Relaxed structures: AuGa2 with Pd on 3 of 7 Au sites

The cell and atoms relaxed within their starting symmetry. The learned potential PET-MAD chose the sites of any additives.

The crystal (Au4Ga14Pd3), relaxed in r2SCAN:
{"group": "P-1", "cell": {"a": 7.359, "b": 7.38, "c": 7.396, "alpha": 99.51, "beta": 99.89, "gamma": 99.6}, "sites": [["Au", "2i", 0.2142, 0.8565, 0.9289], ["Au", "2i", 0.3565, 0.4289, 0.2146], ["Ga", "2i", 0.0345, 0.398, 0.3306], ["Ga", "2i", 0.1055, 0.18, 0.9544], ["Ga", "2i", 0.1774, 0.9673, 0.6], ["Ga", "2i", 0.2481, 0.7542, 0.2603], ["Ga", "2i", 0.3152, 0.5295, 0.8864], ["Ga", "2i", 0.3873, 0.312, 0.5367], ["Ga", "2i", 0.4664, 0.1046, 0.1878], ["Pd", "1f", 0.5, 0, 0.5], ["Pd", "2i", 0.0708, 0.2847, 0.6409]]}
